Relaxed structures: F-43m CdS(111)A on R-3m TlErS2(0001)

4 cells of CdS(111)A on 4 of TlErS2(0001), with [01-1] along [1-210]; the film is strained by −4.8% and −4.8% in the plane and +4.5% along its normal. The learned potential PET-MAD placed the film on the substrate, for up to three pairs of terminations. DFT then relaxed up to 6 Å on each side of the interface, with the rest of the substrate held and the rest of the film rigid, and the same atoms of each slab alone.

The strained slab of F-43m CdS(111)A alone (28 Cd and 28 S atoms), relaxed in r2SCAN+rVV10:
56
Lattice="-7.8907 0 0 3.9454 -6.8336 0 0 0 38.4" pbc="T T F"
S -0.265 -0.138 7.142
Cd -4.204 -4.89 8.661
Cd -6.357 -1.175 8.667
Cd -2.067 -1.18 8.664
S -4.214 -2.415 9.377
Cd -0.246 -4.697 9.775
S -2.309 -5.871 10.064
S 1.804 -5.885 10.076
S -0.269 -2.324 10.07
Cd -4.219 -2.44 12.273
Cd -2.259 -5.864 12.541
Cd 1.707 -5.863 12.55
Cd -0.276 -2.428 12.545
S -2.249 -3.578 13.489
S 1.696 -3.578 13.489
S -4.222 -0.161 13.489
S -0.277 -0.161 13.489
Cd -2.249 -3.578 15.998
Cd 1.696 -3.578 15.998
Cd -4.222 -0.162 15.998
Cd -0.277 -0.162 15.998
S -4.222 -4.717 17.026
S -0.276 -4.717 17.026
S -6.194 -1.3 17.026
S -2.249 -1.3 17.026
Cd -4.222 -4.717 19.535
Cd -0.277 -4.717 19.535
Cd -6.195 -1.3 19.535
Cd -2.249 -1.3 19.535
S -2.249 -5.856 20.563
S 1.696 -5.856 20.563
S -4.222 -2.439 20.563
S -0.276 -2.439 20.563
Cd -2.249 -5.856 23.072
Cd 1.696 -5.856 23.072
Cd -4.222 -2.439 23.072
Cd -0.277 -2.439 23.072
S -2.249 -3.578 24.1
S 1.696 -3.578 24.1
S -4.222 -0.161 24.1
S -0.277 -0.161 24.1
Cd -2.258 -3.575 26.606
Cd 1.688 -3.58 26.616
Cd -4.221 -0.172 26.606
Cd -0.294 -0.174 26.606
S -4.216 -4.731 27.639
S -0.298 -4.73 27.64
S -6.202 -1.286 27.645
S -2.259 -1.307 27.589
Cd -4.551 -4.558 30.121
Cd 0.024 -4.548 30.125
Cd -6.207 -1.676 30.128
Cd -2.265 -1.316 30.123
S -4.186 -2.435 31.249
S 1.679 -5.928 31.254
S -0.339 -2.423 31.253

The interface (28 Cd, 12 Er, 52 S and 12 Tl atoms), relaxed in r2SCAN+rVV10:
104
Lattice="-7.8907 0 0 3.9454 -6.8336 0 0 0 60.48" pbc="T T F"
Tl -2.065 -3.468 6.657
Tl -4.038 -0.051 6.657
S -0.037 -4.573 8.519
S -2.01 -1.156 8.519
S -3.921 -4.535 8.585
S -5.894 -1.118 8.585
Er 1.985 -5.684 10.025
Er 0.013 -2.267 10.025
Er -1.99 -5.7 10.102
Er -3.962 -2.283 10.102
S 0.03 -6.81 11.592
S -1.943 -3.393 11.592
S 1.94 -3.43 11.571
S -0.033 -0.014 11.571
Tl -3.945 -4.556 13.823
Tl 0 -4.556 13.823
Tl -5.918 -1.139 13.823
Tl -1.973 -1.139 13.823
S -1.973 -5.695 16.079
S 1.973 -5.695 16.079
S -3.945 -2.278 16.079
S 0 -2.278 16.079
Er -1.973 -3.417 17.558
Er 1.973 -3.417 17.558
Er -3.945 0 17.558
Er 0 0 17.558
S -3.945 -4.556 19.036
S 0 -4.556 19.036
S -5.918 -1.139 19.036
S -1.973 -1.139 19.036
Tl -1.973 -5.695 21.293
Tl 1.973 -5.695 21.293
Tl -3.945 -2.278 21.293
Tl 0 -2.278 21.293
S -5.904 -3.409 23.545
S -3.931 -6.83 23.553
S -1.989 -3.427 23.551
S -3.963 -0.012 23.55
Er -3.967 -4.568 25.037
Er 0.017 -4.55 25.02
Er -5.936 -1.155 25.038
Er -1.962 -1.133 25.03
S -1.959 -5.688 26.523
S 1.965 -5.696 26.494
S -3.944 -2.279 26.513
S -0.006 -2.288 26.5
Tl 0.011 -6.8 28.389
Tl -1.927 -3.421 28.356
Cd 2.158 -5.529 30.953
Cd -3.874 -2.493 31.03
Cd 0.364 -2.3 30.951
S -3.437 -4.852 31.246
S -0.078 -4.665 31.207
S -5.637 -0.857 31.256
S -1.789 -1.152 31.37
Cd 0.154 -4.59 33.742
Cd -3.73 -4.667 33.768
Cd -5.694 -1.187 33.777
Cd -1.786 -1.18 33.916
S -5.714 -3.493 34.767
S -1.798 -3.486 34.833
S -7.66 -0.081 34.843
S -3.764 -0.009 34.836
Cd -5.727 -3.474 37.339
Cd -1.781 -3.474 37.339
Cd -7.699 -0.058 37.339
Cd -3.754 -0.058 37.339
S -1.781 -5.752 38.367
S 2.164 -5.752 38.367
S -3.754 -2.335 38.367
S 0.192 -2.335 38.367
Cd -1.781 -5.752 40.876
Cd 2.164 -5.752 40.876
Cd -3.754 -2.335 40.876
Cd 0.191 -2.335 40.876
S -3.754 -4.613 41.905
S 0.192 -4.613 41.905
S -5.726 -1.196 41.905
S -1.781 -1.196 41.905
Cd -3.754 -4.613 44.414
Cd 0.191 -4.613 44.414
Cd -5.727 -1.196 44.414
Cd -1.781 -1.196 44.414
S -5.726 -3.474 45.442
S -1.781 -3.474 45.442
S -7.699 -0.058 45.442
S -3.754 -0.058 45.442
Cd -5.727 -3.474 47.951
Cd -1.781 -3.474 47.951
Cd -7.699 -0.058 47.951
Cd -3.754 -0.058 47.951
S -1.783 -5.752 48.71
S 2.165 -5.754 49.046
S -3.751 -2.334 49.042
S 0.188 -2.331 49.045
Cd -1.818 -5.744 51.069
Cd 2.139 -5.874 51.631
Cd -3.648 -2.26 51.628
Cd 0.052 -2.249 51.627
S -3.693 -4.654 52.511
S 0.081 -4.646 52.491
S -5.741 -1.096 52.499
S -1.8 -1.183 52.827
Cd -1.794 -5.747 53.812

The strained slab of F-43m CdS(111)A alone (28 Cd and 28 S atoms), relaxed in r2SCAN+rVV10:
56
Lattice="-7.8907 0 0 3.9454 -6.8336 0 0 0 35.84" pbc="T T F"
Cd 2.182 -5.556 6.559
Cd -3.91 -2.447 6.563
Cd 0.369 -2.428 6.561
S -3.429 -4.8 6.699
S -0.088 -4.778 6.692
S -5.711 -0.863 6.706
S -1.772 -1.198 6.775
Cd -3.715 -4.645 9.226
Cd 0.161 -4.643 9.221
Cd -5.719 -1.176 9.232
Cd -1.777 -1.206 9.326
S -5.721 -3.493 10.221
S -1.775 -3.494 10.291
S -7.684 -0.068 10.292
S -3.755 -0.064 10.292
Cd -5.733 -3.501 12.791
Cd -1.788 -3.501 12.791
Cd -7.706 -0.084 12.791
Cd -3.76 -0.084 12.791
S -1.788 -5.779 13.819
S 2.158 -5.779 13.819
S -3.76 -2.362 13.819
S 0.185 -2.362 13.819
Cd -1.788 -5.779 16.328
Cd 2.158 -5.779 16.328
Cd -3.76 -2.362 16.328
Cd 0.185 -2.362 16.328
S -3.76 -4.64 17.356
S 0.185 -4.64 17.356
S -5.733 -1.223 17.356
S -1.787 -1.223 17.356
Cd -3.761 -4.64 19.865
Cd 0.185 -4.64 19.865
Cd -5.733 -1.223 19.865
Cd -1.788 -1.223 19.865
S -5.733 -3.501 20.894
S -1.787 -3.501 20.894
S -7.706 -0.084 20.894
S -3.76 -0.084 20.894
Cd -5.733 -3.501 23.403
Cd -1.788 -3.501 23.403
Cd -7.706 -0.084 23.403
Cd -3.76 -0.084 23.403
S -1.789 -5.779 24.162
S 2.158 -5.781 24.498
S -3.758 -2.361 24.494
S 0.182 -2.358 24.497
Cd -1.825 -5.771 26.521
Cd 2.132 -5.901 27.083
Cd -3.654 -2.287 27.08
Cd 0.045 -2.276 27.079
S 0.074 -4.673 27.943
S -3.7 -4.68 27.963
S -5.747 -1.123 27.951
S -1.806 -1.209 28.278
Cd -1.8 -5.774 29.264
